Relaxed crystal structures

AlWO4 (Pmmm), relaxed in r2SCAN:
{"group": "Pmmm", "cell": {"a": 6.465, "b": 6.534, "c": 2.898}, "sites": [["W", "1a", 0, 0, 0], ["W", "1g", 0, 0.5, 0.5], ["Al", "1f", 0.5, 0.5, 0], ["Al", "1d", 0.5, 0, 0.5], ["O", "2i", 0.2924, 0, 0], ["O", "2k", 0.2006, 0.5, 0], ["O", "2n", 0, 0.2093, 0.5], ["O", "2p", 0.5, 0.3008, 0.5]]}

TiIrO4 (Pmmm), relaxed in r2SCAN:
{"group": "Pmmm", "cell": {"a": 6.473, "b": 6.385, "c": 3.062}, "sites": [["Ir", "1a", 0, 0, 0], ["Ir", "1g", 0, 0.5, 0.5], ["Ti", "1f", 0.5, 0.5, 0], ["Ti", "1d", 0.5, 0, 0.5], ["O", "2i", 0.308, 0, 0], ["O", "2k", 0.1963, 0.5, 0], ["O", "2n", 0, 0.1962, 0.5], ["O", "2p", 0.5, 0.3062, 0.5]]}

CrIrO4 (Pmmm), relaxed in r2SCAN:
{"group": "Pmmm", "cell": {"a": 6.316, "b": 6.294, "c": 3.056}, "sites": [["Ir", "1a", 0, 0, 0], ["Ir", "1g", 0, 0.5, 0.5], ["Cr", "1f", 0.5, 0.5, 0], ["Cr", "1d", 0.5, 0, 0.5], ["O", "2i", 0.3077, 0, 0], ["O", "2k", 0.1974, 0.5, 0], ["O", "2n", 0, 0.1944, 0.5], ["O", "2p", 0.5, 0.3049, 0.5]]}

IrVO4 (Pmmm), relaxed in r2SCAN:
{"group": "Pmmm", "cell": {"a": 6.367, "b": 6.315, "c": 3.058}, "sites": [["Ir", "1a", 0, 0, 0], ["Ir", "1g", 0, 0.5, 0.5], ["V", "1f", 0.5, 0.5, 0], ["V", "1d", 0.5, 0, 0.5], ["O", "2i", 0.3097, 0, 0], ["O", "2k", 0.2018, 0.5, 0], ["O", "2n", 0, 0.195, 0.5], ["O", "2p", 0.5, 0.3047, 0.5]]}

PtCrO4 (P2/m), relaxed in r2SCAN:
{"group": "P2/m", "cell": {"a": 6.333, "b": 3.038, "c": 6.32, "beta": 87.99}, "sites": [["Pt", "1a", 0, 0, 0], ["Pt", "1f", 0, 0.5, 0.5], ["Cr", "1g", 0.5, 0, 0.5], ["Cr", "1e", 0.5, 0.5, 0], ["O", "2m", 0.3117, 0, 0.0196], ["O", "2m", 0.2004, 0, 0.4772], ["O", "2n", 0.9483, 0.5, 0.1949], ["O", "2n", 0.5112, 0.5, 0.307]]}

CrIrO4 (P-421m), relaxed in r2SCAN:
{"group": "P-42_1m", "cell": {"a": 4.465, "c": 6.075}, "sites": [["Ir", "2c", 0, 0.5, 0.127], ["Cr", "2c", 0, 0.5, 0.6203], ["O", "4e", 0.3072, 0.8072, 0.1306], ["O", "4e", 0.3028, 0.8028, 0.6195]]}
